Relaxed point defects in Cd2ZnSSe2 (Imm2)

Each is one defect in a periodic cell, named by the atoms that it adds and removes. Nearby atoms may have rearranged, and its site needn't be the most stable one. Unless it was free, the lattice is the bulk crystal's, which may come from another functional.

Cd in place of one S atom (Cd17S7Se16Zn8, charge -2), loosely relaxed in r2SCAN:
48
Lattice="8.2365 0 -5.9028 -8.2365 0 -5.9028 0 12.5528 0" pbc="T T T"
Cd -0.001 4.274 -11.764
Cd 0 8.272 -11.752
Zn 0 0.005 -11.673
Se -2.136 8.337 -10.197
Se 2.135 8.336 -10.196
Se -2.056 4.449 -10.091
Se 2.054 4.448 -10.09
Cd -2.019 2.104 -8.862
Cd 2.018 2.103 -8.862
Cd -2.018 10.631 -8.88
Cd 2.017 10.63 -8.88
Zn -2.164 6.745 -8.24
Zn 2.162 6.74 -8.24
Cd -0.003 5.245 -7.995
S -4.337 6.346 -7.434
S 4.336 6.345 -7.434
Se -0.001 1.654 -7.199
Se -4.068 1.989 -7.169
Se 4.067 1.988 -7.169
Se 0 10.444 -7.214
Se -4.111 10.59 -7.249
Se 4.11 10.59 -7.249
Cd 0.001 7.77 -6.877
Cd -4.134 4.335 -5.895
Cd 4.133 4.334 -5.895
Cd -4.006 8.322 -5.845
Cd 4.005 8.321 -5.845
Zn -4.099 12.533 -5.767
Zn 4.099 12.532 -5.767
Cd -0.001 3.941 -5.736
Zn 0 12.328 -5.707
S -6.172 0.071 -4.553
S 6.171 0.072 -4.553
S -2.073 12.458 -4.479
S 2.072 12.458 -4.479
Se -1.828 8.186 -4.42
Se 1.828 8.186 -4.42
Se -2.117 4.237 -4.167
Se 2.115 4.238 -4.167
Cd -2.051 10.359 -2.984
Cd 2.051 10.359 -2.984
Cd -2.114 1.914 -2.915
Cd 2.113 1.915 -2.915
Zn -1.971 6.341 -2.852
Zn 1.97 6.342 -2.852
S 0 6.279 -1.542
Se -0.001 1.978 -1.315
Se 0 10.569 -1.299

Cd in place of one S atom (Cd17S7Se16Zn8, charge -4), relaxed in r2SCAN:
48
Lattice="8.2365 0 -5.9028 -8.2365 0 -5.9028 0 12.5528 0" pbc="T T T"
Cd 0 8.269 -11.789
Cd 0.001 4.277 -11.744
Zn 0 12.529 -11.665
Cd -1.967 2.065 -8.935
Cd 1.966 2.065 -8.935
Cd -1.963 10.539 -8.856
Cd 1.962 10.538 -8.857
Zn -1.964 6.533 -8.481
Zn 1.962 6.529 -8.479
Cd -0.003 4.899 -7.884
S -4.156 6.338 -7.461
S 4.155 6.337 -7.463
Se -4.006 1.9 -7.217
Se 4.005 1.899 -7.217
Se 0 2.062 -7.182
Se -4.047 10.583 -7.205
Se 4.046 10.583 -7.206
Se -0.001 10.377 -7.131
Cd -0.001 7.55 -6.906
Cd -3.971 4.273 -6.004
Cd 3.972 4.272 -6.005
Cd -3.909 8.275 -5.854
Cd 3.906 8.274 -5.855
Zn -0.001 12.508 -5.943
Zn -4.057 12.523 -5.727
Zn 4.056 12.522 -5.726
Cd 0.002 5.357 -5.198
S -6.171 12.543 -4.552
S 6.171 12.543 -4.552
S -2.045 12.495 -4.492
S 2.044 12.495 -4.492
Se -6.05 4.32 -4.4
Se 6.051 4.321 -4.4
Se -6.08 8.315 -4.38
Se 6.078 8.317 -4.38
Se -1.866 8.246 -4.257
Se 1.863 8.245 -4.255
Se -2.182 4.216 -4.037
Se 2.183 4.216 -4.035
Cd -2.108 1.896 -2.883
Cd 2.107 1.895 -2.883
Cd -2.119 10.447 -2.94
Cd 2.118 10.448 -2.94
Zn -2.088 6.337 -2.755
Zn 2.086 6.338 -2.751
S -0.002 6.261 -1.544
Se 0 1.946 -1.287
Se -0.001 10.586 -1.316

Cd in place of one S atom (Cd17S7Se16Zn8, charge +3, atomic moments summing to 0.5 μB), relaxed in r2SCAN:
48
Lattice="8.2365 0 -5.9028 -8.2365 0 -5.9028 0 12.5528 0" pbc="T T T"
Zn 0.001 -0.001 -11.583
Se -1.998 4.329 -10.038
Se 1.999 4.329 -10.039
Se -1.997 8.223 -10.039
Se 1.999 8.223 -10.04
Zn -2.898 6.276 -8.969
Zn 2.899 6.276 -8.969
Cd -2.107 1.943 -8.798
Cd 2.109 1.944 -8.798
Cd 0 6.274 -8.784
Cd -2.108 10.608 -8.797
Cd 2.109 10.607 -8.798
S -4.395 6.276 -7.327
S 4.395 6.275 -7.327
Se -4.148 1.934 -7.165
Se 0.002 1.941 -7.24
Se 4.15 1.935 -7.166
Se -4.148 10.617 -7.165
Se 0.001 10.61 -7.24
Se 4.15 10.616 -7.166
Cd -4.161 4.186 -5.896
Cd 4.162 4.185 -5.896
Cd -4.16 8.366 -5.896
Cd 4.162 8.366 -5.896
Zn -4.096 -0.001 -5.67
Zn 0.003 -0.001 -5.732
Zn 4.097 -0.001 -5.672
Cd 0.001 3.922 -5.609
Cd 0.001 8.628 -5.61
S -6.17 -0.001 -4.497
S -2.037 -0.001 -4.51
S 2.04 -0.001 -4.508
S 6.171 -0.001 -4.498
Se -2.131 4.312 -4.222
Se 2.132 4.312 -4.222
Se -2.131 8.24 -4.222
Se 2.132 8.239 -4.223
Cd -2.054 1.965 -2.917
Cd 2.056 1.966 -2.917
Cd -2.054 10.586 -2.917
Cd 2.056 10.585 -2.917
Zn -1.913 6.276 -2.803
Zn 1.914 6.276 -2.804
S 0.001 6.275 -1.513
Se 0.001 1.947 -1.269
Se 0.001 10.604 -1.269
Cd 0.001 4.221 -0.061
Cd 0.001 8.329 -0.061

Cd in place of one S atom (Cd17S7Se16Zn8, charge -1, atomic moments summing to 0.5 μB), relaxed in r2SCAN:
48
Lattice="8.2365 0 -5.9028 -8.2365 0 -5.9028 0 12.5528 0" pbc="T T T"
Cd -0.001 4.297 -11.774
Cd 0 8.282 -11.774
Zn -0.001 0.01 -11.664
Se -2.118 8.39 -10.19
Se 2.12 8.391 -10.194
Se -2.059 4.456 -10.068
Se 2.055 4.457 -10.066
Cd -2.031 2.084 -8.812
Cd 2.03 2.083 -8.813
Cd -2.02 10.678 -8.815
Cd 2.02 10.677 -8.815
Zn -2.23 6.631 -8.507
Zn 2.228 6.634 -8.508
Cd -0.001 5.175 -8.009
S -4.282 6.359 -7.432
S 4.281 6.361 -7.433
Se -0.001 1.651 -7.174
Se 0 10.416 -7.17
Se -4.142 10.603 -7.241
Se 4.142 10.601 -7.241
Se -4.092 2.003 -7.143
Se 4.09 2.002 -7.144
Cd 0.008 7.74 -6.875
Cd -4.102 4.342 -5.89
Cd 4.1 4.342 -5.892
Cd 4.004 8.349 -5.84
Cd -4.004 8.35 -5.842
Cd -0.004 3.938 -5.707
Zn -0.001 12.324 -5.689
Zn -4.107 12.54 -5.745
Zn 4.105 12.54 -5.745
S -6.177 0.081 -4.531
S 6.175 0.081 -4.531
S -2.078 12.462 -4.473
S 2.076 12.462 -4.473
Se -1.817 8.164 -4.448
Se 1.819 8.166 -4.444
Se -2.119 4.233 -4.144
Se 2.115 4.234 -4.147
Cd -2.034 10.358 -3.007
Cd 2.033 10.36 -3.004
Cd -2.101 1.902 -2.9
Cd 2.1 1.903 -2.901
Zn -1.989 6.338 -2.86
Zn 1.988 6.337 -2.86
S -0.001 6.289 -1.546
Se 0 1.995 -1.288
Se -0.001 10.574 -1.302

Cd in place of one S atom (Cd17S7Se16Zn8, charge -3, atomic moments summing to 0.5 μB), relaxed in r2SCAN:
48
Lattice="8.2365 0 -5.9028 -8.2365 0 -5.9028 0 12.5528 0" pbc="T T T"
Cd -0.001 4.242 -11.775
Cd -0.001 8.272 -11.747
Zn -0.001 12.546 -11.672
Se -2.123 4.349 -10.198
Se 2.121 4.348 -10.198
Se -2.152 8.363 -10.229
Se 2.152 8.363 -10.23
Cd -1.973 2.066 -8.87
Cd 1.972 2.065 -8.87
Cd -1.969 10.604 -8.834
Cd 1.968 10.604 -8.834
Zn -2.078 6.765 -8.285
Zn 2.079 6.771 -8.282
Cd 0.003 5.17 -8.226
S -4.261 6.348 -7.436
S 4.262 6.348 -7.435
Se -4.05 1.939 -7.205
Se 4.048 1.938 -7.204
Se -4.09 10.588 -7.236
Se 4.089 10.588 -7.235
Se -0.001 1.901 -7.114
Se 0 10.354 -7.133
Cd -0.002 7.522 -6.675
Cd -4.062 4.293 -5.957
Cd 4.06 4.292 -5.957
Zn -0.001 12.402 -5.858
Cd -3.963 8.311 -5.845
Cd 3.963 8.311 -5.843
Cd -0.001 4.459 -5.68
Zn -4.091 12.525 -5.748
Zn 4.09 12.524 -5.747
S -6.183 0.028 -4.546
S 6.182 0.029 -4.545
S -2.068 12.476 -4.499
S 2.066 12.476 -4.499
Se -1.845 8.204 -4.333
Se 1.844 8.204 -4.333
Se -2.145 4.246 -4.109
Se 2.144 4.246 -4.109
Cd -2.074 10.412 -2.971
Cd 2.073 10.412 -2.971
Cd -2.109 1.911 -2.928
Cd 2.107 1.912 -2.928
Zn -2.011 6.338 -2.79
Zn 2.011 6.337 -2.79
S 0 6.272 -1.523
Se -0.001 1.947 -1.331
Se -0.001 10.574 -1.304

Cd in place of one Se atom (Cd17S8Se15Zn8, charge +4), relaxed in r2SCAN:
48
Lattice="8.2365 0 -5.9028 -8.2365 0 -5.9028 0 12.5528 0" pbc="T T T"
Zn 0.017 12.491 -11.671
Se -2.025 4.38 -10.155
Se -2.016 8.232 -10.186
Se 2.057 8.232 -10.167
Se 2.017 4.351 -10.115
Cd -2.498 2.027 -9.341
Cd 2.447 2.017 -9.181
Cd -2.077 10.501 -8.922
Cd 2.117 10.488 -8.876
Zn -2.058 6.349 -8.677
Zn 2.127 6.341 -8.679
S -4.093 6.343 -7.506
S 0.03 6.335 -7.537
S 4.181 6.304 -7.522
Se 0.005 10.691 -7.308
Se -4.117 1.98 -7.23
Se -4.047 10.496 -7.224
Se 4.118 10.501 -7.226
Se 3.977 1.97 -7.105
Cd 0.07 8.397 -6.03
Cd 4.18 4.371 -5.946
Cd -4.26 4.477 -5.909
Cd 4.144 8.237 -5.854
Cd -8.207 8.267 -5.911
Cd -4.132 8.259 -5.852
Zn -4.269 12.389 -5.85
Zn 4.137 12.428 -5.828
Cd -2.002 2.127 -5.749
Cd 0.087 4.987 -5.507
Zn 0.102 12.002 -5.373
S 6.18 12.477 -4.603
S -6.178 12.491 -4.532
S -2.001 12.515 -4.464
S 2.133 12.484 -4.489
Se -1.978 8.205 -4.36
Se 2.045 8.226 -4.304
Se -2.078 4.209 -4.224
Se 2.182 4.314 -4.207
Cd 1.859 1.988 -3.107
Cd 2.126 10.443 -2.91
Zn 2.101 6.337 -2.781
Cd -2.024 10.308 -2.82
Zn -2.004 6.472 -2.697
Cd -2.043 1.862 -2.553
S 0.035 6.282 -1.607
Se 0.061 10.565 -1.309
Se 0.128 1.982 -1.191
Cd 0.003 4.347 -0.014

Cd in place of one Se atom (Cd17S8Se15Zn8, charge -2), loosely relaxed in r2SCAN:
48
Lattice="8.2365 0 -5.9028 -8.2365 0 -5.9028 0 12.5528 0" pbc="T T T"
Cd 0 8.263 -11.77
Zn 0.004 12.523 -11.748
Se -2.076 8.301 -10.158
Se 2.076 8.3 -10.158
Cd -1.442 2.046 -9.217
Cd 1.418 2.035 -9.231
Cd -1.998 10.646 -8.877
Cd 2.003 10.646 -8.879
Zn -2.025 6.288 -8.746
Zn 2.021 6.287 -8.746
S -0.003 6.352 -7.523
S -4.021 6.28 -7.437
S 4.019 6.281 -7.438
Se -3.714 1.928 -7.324
Se 3.709 1.925 -7.325
Se 4 10.534 -7.151
Se 0.003 10.66 -7.157
Se -3.992 10.535 -7.146
Cd 0.001 1.992 -6.867
Cd -3.928 4.183 -5.955
Cd 3.923 4.181 -5.959
Cd 0.001 8.341 -5.977
Zn -3.987 0.032 -5.783
Zn 4.011 0.032 -5.788
Cd -0.012 4.369 -5.848
Cd -4.052 8.24 -5.833
Cd 4.051 8.241 -5.833
Zn 0.023 12.543 -5.483
S -6.117 12.515 -4.701
S 6.13 12.518 -4.695
Se -6.081 4.383 -4.404
Se 6.076 4.387 -4.409
S -2.127 12.478 -4.323
S 2.156 12.473 -4.316
Se -2.006 8.208 -4.195
Se 2.006 8.209 -4.194
Se -2.072 4.307 -4.078
Se 2.063 4.31 -4.084
Cd -2.25 1.982 -2.819
Cd 2.245 1.987 -2.824
Cd -2.163 10.458 -2.842
Cd 2.167 10.455 -2.833
Zn -2.131 6.277 -2.7
Zn 2.129 6.276 -2.7
S -0.001 6.313 -1.561
Se 0 1.981 -1.335
Se -0.001 10.524 -1.33
Cd -0.002 4.312 -0.017

Cd in place of one Se atom (Cd17S8Se15Zn8, charge -4), relaxed in r2SCAN:
48
Lattice="8.2365 0 -5.9028 -8.2365 0 -5.9028 0 12.5528 0" pbc="T T T"
Cd -0.001 4.272 -11.755
Zn -0.073 12.542 -11.721
S 1.87 12.514 -10.457
Se 2.114 4.296 -10.185
Se -2.133 4.38 -10.202
Se -2.059 8.323 -10.073
Se 2.026 8.283 -10.112
Cd -1.346 2.083 -8.809
Cd 1.926 10.615 -8.767
Cd 1.474 1.987 -8.661
Zn 1.956 6.23 -8.703
Zn -1.965 6.271 -8.664
Cd -1.947 10.679 -8.739
S 4.037 6.297 -7.452
S 0.007 6.066 -7.393
S -4.07 6.303 -7.443
Se -4.101 2 -7.201
Se 4.052 2.042 -7.193
Se -4.116 10.576 -7.165
Se 4.041 10.537 -7.132
Se 0.008 10.876 -6.982
Cd 0.178 3.467 -6.444
Zn 1.158 0.835 -6.29
Cd -1.382 1.105 -6.174
Cd -0.035 8.326 -6.202
Cd 8.202 8.309 -5.879
Zn 4.264 0.063 -5.769
Cd -4.013 4.27 -5.843
Cd 3.975 4.284 -5.828
Cd 4.075 8.242 -5.8
Cd -4.104 8.275 -5.835
Zn -4.414 0.05 -5.74
S 6.215 12.54 -4.566
S 2.388 0.031 -4.364
Se -1.894 4.374 -4.299
Se -2.002 8.197 -4.255
Se 1.946 8.207 -4.254
Se 1.897 4.387 -4.238
S -2.649 12.549 -4.198
Cd 2.112 10.499 -2.992
Cd 2.11 2.129 -2.935
Cd -2.165 2.176 -2.9
Cd -2.173 10.445 -2.932
Zn -2.131 6.221 -2.775
Zn 2.078 6.262 -2.738
S -0.028 6.3 -1.518
Se -0.019 10.565 -1.395
Se -0.02 1.989 -1.348

Cd in place of one Se atom (Cd17S8Se15Zn8, charge +3, atomic moments summing to 0.5 μB), relaxed in r2SCAN:
48
Lattice="8.2365 0 -5.9028 -8.2365 0 -5.9028 0 12.5528 0" pbc="T T T"
Zn -0.006 12.507 -11.67
Se -2.029 8.241 -10.166
Se 2.05 8.24 -10.161
Se 1.993 4.349 -10.121
Se -2.04 4.368 -10.146
Cd -2.354 2.033 -9.168
Cd 2.411 2.019 -9.15
Cd -2.08 10.513 -8.882
Cd 2.112 10.499 -8.847
Zn -2.075 6.338 -8.672
Zn 2.109 6.334 -8.676
S -4.118 6.314 -7.488
S 0.013 6.325 -7.515
S 4.163 6.287 -7.509
Se 0.004 10.637 -7.261
Se -4.082 10.529 -7.206
Se 4.134 10.547 -7.207
Se -4.1 1.981 -7.149
Se 4.001 1.974 -7.118
Cd -1.505 2.144 -6.135
Cd 4.149 4.349 -5.92
Cd -4.236 4.412 -5.894
Cd -4.133 8.261 -5.865
Cd 0.043 8.341 -5.944
Cd 4.154 8.251 -5.883
Zn -4.208 12.434 -5.79
Zn 4.118 12.476 -5.775
Cd 0.056 4.747 -5.634
Zn 0.054 12.112 -5.427
S 6.176 12.508 -4.551
S -2.055 0.029 -4.496
S -6.193 12.493 -4.525
S 2.092 12.519 -4.482
Se -2.019 8.219 -4.309
Se 2.072 8.24 -4.287
Se -2.118 4.194 -4.233
Se 2.136 4.29 -4.211
Cd 1.97 1.985 -2.986
Cd -2.039 10.422 -2.89
Cd 2.094 10.475 -2.91
Zn -2.024 6.344 -2.773
Zn 2.082 6.317 -2.802
Cd -2.069 1.926 -2.693
S 0.02 6.277 -1.613
Se 0.025 10.567 -1.306
Se 0.061 1.976 -1.222
Cd -0.017 4.327 -0.026
Cd 0.01 8.259 -0.012

Cd in place of one Se atom (Cd17S8Se15Zn8, charge -3, atomic moments summing to 0.5 μB), relaxed in r2SCAN:
48
Lattice="8.2365 0 -5.9028 -8.2365 0 -5.9028 0 12.5528 0" pbc="T T T"
Cd 0.01 4.264 -11.771
Cd -0.015 8.307 -11.792
Zn -0.068 0.022 -11.707
S 1.865 0.027 -10.44
S -1.958 0.111 -10.349
Se 2.098 4.262 -10.16
Se -2.113 4.383 -10.207
Se -2.064 8.342 -10.108
Se 2.048 8.301 -10.131
Cd 1.992 10.644 -8.792
Cd -1.96 10.674 -8.764
Cd -1.395 2.199 -8.658
Zn -1.997 6.303 -8.709
Zn 1.97 6.251 -8.74
Cd 1.559 1.985 -8.541
S -0.01 6.159 -7.452
S -4.112 6.267 -7.496
S 4.043 6.306 -7.471
Se -4.04 1.982 -7.247
Se -4.115 10.579 -7.179
Se 4.083 2.054 -7.144
Se 4.077 10.582 -7.1
Se 0.02 10.679 -7.03
Cd 0.058 3.577 -6.528
Zn 1.094 0.528 -6.395
Cd -0.015 8.243 -6.046
Cd -1.317 1.15 -5.908
Cd -4.061 4.255 -5.867
Cd -4.127 8.249 -5.899
Zn -4.435 0.045 -5.765
Cd 4.002 4.316 -5.832
Cd 4.082 8.263 -5.842
Zn 4.328 0.097 -5.694
S 2.374 0.016 -4.412
Se 1.845 4.33 -4.348
Se -1.934 4.369 -4.327
Se -2.048 8.193 -4.263
Se 1.99 8.21 -4.237
S -2.75 12.541 -4.137
Cd 2.134 2.107 -2.977
Cd 2.1 10.523 -2.981
Cd -2.164 2.188 -2.884
Cd -2.153 10.435 -2.917
Zn -2.124 6.216 -2.782
Zn 2.034 6.21 -2.809
S -0.025 6.291 -1.541
Se 0.008 1.992 -1.372
Se -0.017 10.584 -1.372

Zn in place of one S atom (Cd16S7Se16Zn9, charge +2), relaxed in r2SCAN:
48
Lattice="8.2365 0 -5.9028 -8.2365 0 -5.9028 0 12.5528 0" pbc="T T T"
Cd 0 8.253 -11.803
Zn -0.002 12.517 -11.636
Se -2.013 4.243 -10.092
Se 2.006 4.249 -10.085
Se -2.027 8.219 -10.091
Se 2.028 8.222 -10.093
Zn -2.67 6.251 -8.938
Zn 2.67 6.259 -8.937
Cd -2.069 1.868 -8.753
Cd 2.067 1.868 -8.753
Cd -2.109 10.558 -8.828
Cd 2.111 10.56 -8.827
Zn -0.007 5.247 -8.443
S -4.312 6.243 -7.387
S 4.312 6.245 -7.387
Se 0.001 10.632 -7.255
Se -4.179 1.931 -7.204
Se 4.178 1.93 -7.206
Se -0.001 1.996 -7.152
Se -4.127 10.6 -7.169
Se 4.128 10.599 -7.168
Cd -0.004 4.433 -5.975
Cd -4.106 4.18 -5.905
Cd 4.102 4.18 -5.909
Cd -4.172 8.325 -5.914
Cd 4.173 8.325 -5.911
Zn -4.118 0 -5.697
Zn -0.001 0.016 -5.736
Zn 4.117 0.001 -5.697
Cd 0.001 8.743 -5.536
S -6.185 12.525 -4.514
S -2.05 12.543 -4.521
S 2.049 12.543 -4.522
S 6.183 12.525 -4.513
Se -2.043 4.319 -4.296
Se 2.04 4.319 -4.299
Se -2.139 8.244 -4.226
Se 2.14 8.244 -4.226
Cd -2.017 2.003 -2.986
Cd 2.018 2.005 -2.987
Cd -2.07 10.588 -2.909
Cd 2.07 10.589 -2.909
Zn 1.967 6.249 -2.823
Zn -1.965 6.251 -2.821
S 0.001 6.274 -1.563
Se 0.001 1.938 -1.291
Se 0 10.545 -1.277
Cd -0.001 4.244 -0.092

Zn in place of one S atom (Cd16S7Se16Zn9, charge +4), relaxed in r2SCAN:
48
Lattice="8.2365 0 -5.9028 -8.2365 0 -5.9028 0 12.5528 0" pbc="T T T"
Zn -0.001 12.545 -11.634
Se -2.061 4.302 -10.063
Se 2.056 4.304 -10.06
Se -2.007 8.282 -10.109
Se 2.01 8.285 -10.111
Zn -2.775 6.371 -9.017
Zn 2.769 6.374 -9.012
Zn -0.004 3.856 -8.95
Cd -2.299 1.8 -8.815
Cd 2.296 1.802 -8.816
Cd -2.118 10.578 -8.825
Cd 2.119 10.579 -8.824
S -4.324 6.354 -7.388
S 4.324 6.355 -7.388
Se -0.002 2.096 -7.317
Se 0 10.717 -7.276
Se -4.132 10.655 -7.202
Se 4.132 10.654 -7.2
Se -4.192 1.946 -7.103
Se 4.189 1.945 -7.103
Cd -3.993 4.272 -6.066
Cd 3.988 4.272 -6.07
Cd -4.185 8.43 -5.898
Cd 4.189 8.429 -5.895
Zn -4.095 12.519 -5.674
Zn 4.095 12.518 -5.673
Zn -0.001 12.463 -5.628
Cd 0.001 8.839 -5.537
Cd -0.002 3.827 -5.352
S -2.034 0.047 -4.51
S 2.033 0.047 -4.51
S -6.175 12.52 -4.539
S 6.174 12.519 -4.539
Se -2.136 8.29 -4.252
Se 2.138 8.291 -4.252
Se -2.2 4.328 -4.171
Se 2.198 4.328 -4.173
Cd -2.049 1.973 -2.885
Cd 2.047 1.973 -2.886
Cd -2.051 10.603 -2.908
Cd 2.05 10.604 -2.908
Zn -1.95 6.356 -2.812
Zn 1.951 6.356 -2.813
S 0.001 6.351 -1.578
Se -0.001 10.603 -1.281
Se -0.001 1.986 -1.249
Cd 0 4.325 -0.172
Cd 0.001 8.324 -0.012

Zn in place of one S atom (Cd16S7Se16Zn9, charge -2), relaxed in r2SCAN:
48
Lattice="8.2365 0 -5.9028 -8.2365 0 -5.9028 0 12.5528 0" pbc="T T T"
Zn -0.001 0.003 -11.678
Cd 0.002 4.299 -11.739
Cd -0.002 8.256 -11.726
Se -2.126 8.288 -10.152
Se 2.12 8.288 -10.153
Se -2.043 4.455 -10.062
Se 2.048 4.454 -10.065
Cd -2.03 2.105 -8.874
Cd 2.031 2.105 -8.875
Cd -2.041 10.612 -8.89
Cd 2.038 10.611 -8.891
Zn -2.138 6.571 -8.257
Zn 2.131 6.563 -8.262
Zn -0.008 5.478 -7.808
S -4.328 6.328 -7.434
S 4.323 6.326 -7.435
Se 0.001 1.654 -7.24
Se -4.076 1.997 -7.175
Se 4.077 1.997 -7.175
Se -0.002 10.493 -7.233
Se -4.121 10.583 -7.243
Se 4.119 10.583 -7.244
Cd 0 7.857 -6.852
Cd 0.005 3.954 -5.885
Cd -4.153 4.329 -5.861
Cd 4.159 4.328 -5.86
Cd -4.044 8.306 -5.838
Cd 4.038 8.305 -5.842
Zn -4.099 12.542 -5.775
Zn 4.099 12.541 -5.775
Zn -0.001 12.364 -5.701
S -6.167 0.064 -4.554
S 6.166 0.065 -4.554
S -2.068 12.477 -4.481
S 2.067 12.476 -4.482
Se -1.84 8.186 -4.435
Se 1.835 8.186 -4.435
Se -2.071 4.244 -4.212
Se 2.076 4.243 -4.21
Cd -2.045 10.37 -2.995
Cd 2.044 10.37 -2.995
Cd -2.099 1.949 -2.921
Cd 2.1 1.947 -2.92
Zn -1.978 6.329 -2.866
Zn 1.976 6.329 -2.867
S 0 6.284 -1.551
Se 0 1.994 -1.296
Se -0.001 10.554 -1.293

Zn in place of one S atom (Cd16S7Se16Zn9, charge -4), relaxed in r2SCAN:
48
Lattice="8.2365 0 -5.9028 -8.2365 0 -5.9028 0 12.5528 0" pbc="T T T"
Cd 0 4.301 -11.69
Cd 0.002 8.251 -11.69
Zn 0.001 0 -11.642
Cd -1.931 2.053 -8.846
Cd 1.932 2.054 -8.847
Cd -1.929 10.507 -8.844
Cd 1.934 10.508 -8.845
Zn -2.148 6.277 -8.715
Zn 2.146 6.281 -8.713
Zn -0.001 6.262 -7.954
S -4.176 6.276 -7.459
S 4.174 6.28 -7.458
Se -4.024 1.905 -7.205
Se 4.026 1.906 -7.206
Se -4.024 10.646 -7.203
Se 4.028 10.645 -7.204
Se 0.001 2.192 -7.077
Se 0.003 10.351 -7.078
Cd -3.921 4.247 -5.964
Cd 3.916 4.249 -5.967
Cd -3.917 8.303 -5.962
Cd 3.921 8.306 -5.959
Zn 0.004 12.547 -5.995
Cd -0.003 4.818 -5.891
Cd 0.004 7.722 -5.903
Zn -4.084 0 -5.668
Zn 4.087 0 -5.67
S -6.195 0.002 -4.502
S 6.197 0.001 -4.502
S 2.038 12.55 -4.491
S -2.032 12.55 -4.492
Se -6.017 4.244 -4.393
Se 6.014 4.243 -4.395
Se -6.016 8.312 -4.389
Se 6.02 8.312 -4.388
Se -2.043 4.26 -4.109
Se 2.04 4.258 -4.111
Se -2.035 8.29 -4.115
Se 2.038 8.291 -4.114
Cd -2.098 1.968 -2.886
Cd 2.1 1.968 -2.885
Cd -2.097 10.578 -2.887
Cd 2.101 10.578 -2.885
Zn -2.051 6.278 -2.722
Zn 2.05 6.276 -2.724
S 0 6.277 -1.502
Se 0.001 1.975 -1.263
Se 0.001 10.577 -1.263

Zn in place of one S atom (Cd16S7Se16Zn9, charge +3, atomic moments summing to 0.5 μB), relaxed in r2SCAN:
48
Lattice="8.2365 0 -5.9028 -8.2365 0 -5.9028 0 12.5528 0" pbc="T T T"
Zn -0.001 12.532 -11.657
Se -2.02 8.244 -10.094
Se 2.02 8.245 -10.094
Se -1.998 4.277 -10.025
Se 1.996 4.278 -10.025
Zn -2.773 6.315 -8.991
Zn 2.772 6.315 -8.991
Cd -2.191 1.819 -8.804
Cd 2.19 1.819 -8.804
Cd -2.111 10.568 -8.832
Cd 2.111 10.569 -8.832
Zn -0.001 4.41 -8.491
S -4.336 6.297 -7.371
S 4.335 6.297 -7.371
Se -0.001 1.984 -7.289
Se 0 10.688 -7.265
Se -4.196 1.951 -7.167
Se 4.195 1.95 -7.167
Se -4.128 10.637 -7.192
Se 4.128 10.636 -7.192
Cd -4.065 4.224 -5.964
Cd 4.063 4.224 -5.965
Cd -4.187 8.391 -5.905
Cd 4.186 8.391 -5.904
Cd -0.001 4.245 -5.781
Zn 0 0.011 -5.701
Zn -4.103 12.55 -5.695
Zn 4.102 12.549 -5.696
Cd 0 8.808 -5.532
S -2.041 0.021 -4.522
S 2.04 0.021 -4.522
S -6.178 12.511 -4.545
S 6.177 12.511 -4.545
Se -2.103 4.328 -4.246
Se 2.101 4.328 -4.247
Se -2.138 8.262 -4.24
Se 2.137 8.262 -4.239
Cd -2.016 1.998 -2.951
Cd 2.015 1.998 -2.952
Cd -2.057 10.597 -2.915
Cd 2.056 10.597 -2.915
Zn -1.951 6.301 -2.81
Zn 1.949 6.301 -2.809
S -0.001 6.296 -1.558
Se -0.001 1.974 -1.269
Se 0 10.56 -1.28
Cd -0.001 4.278 -0.095
Cd 0 8.275 0.001

Zn in place of one S atom (Cd16S7Se16Zn9, charge +1, atomic moments summing to 0.5 μB), relaxed in r2SCAN:
48
Lattice="8.2365 0 -5.9028 -8.2365 0 -5.9028 0 12.5528 0" pbc="T T T"
Zn -0.001 12.55 -11.66
Se -2.135 8.377 -10.186
Se 2.089 4.243 -10.113
Se -1.929 4.431 -9.955
Se 1.975 8.204 -10.026
Zn 2.695 6.208 -8.927
Cd 2.124 1.916 -8.78
Cd -2.042 1.998 -8.808
Zn -2.539 6.505 -8.792
Cd 2.032 10.601 -8.803
Cd -2.097 10.664 -8.803
Zn -0.086 5.879 -7.785
S -4.323 6.331 -7.396
S 4.348 6.252 -7.388
Se 0.03 1.815 -7.208
Se -4.109 1.941 -7.189
Se 4.193 1.997 -7.165
Se -0.036 10.525 -7.197
Se -4.204 10.56 -7.235
Se 4.128 10.611 -7.228
Cd -0.243 8.074 -6.221
Cd 0.18 4.074 -5.882
Cd -4.086 4.237 -5.927
Cd -8.216 4.291 -5.891
Cd 4.019 8.344 -5.918
Cd 8.207 8.25 -5.891
Cd 4.233 4.245 -5.799
Cd -4.205 8.354 -5.82
Zn -4.128 12.509 -5.756
Zn 4.121 0.002 -5.741
Zn -0.015 12.453 -5.71
S 6.179 0.045 -4.53
S -6.176 12.541 -4.53
S -2.078 12.515 -4.518
S 2.059 12.502 -4.523
Se 1.861 8.162 -4.436
Se -1.982 4.297 -4.327
Se -2.072 8.225 -4.29
Se 2.16 4.246 -4.186
Cd -2.03 1.992 -2.986
Cd 1.993 10.431 -3.039
Cd 2.06 1.909 -2.914
Zn -1.938 6.259 -2.858
Zn 1.97 6.3 -2.868
Cd -2.03 10.519 -2.949
S 0.011 6.269 -1.555
Se -0.004 1.993 -1.275
Se 0.013 10.549 -1.279
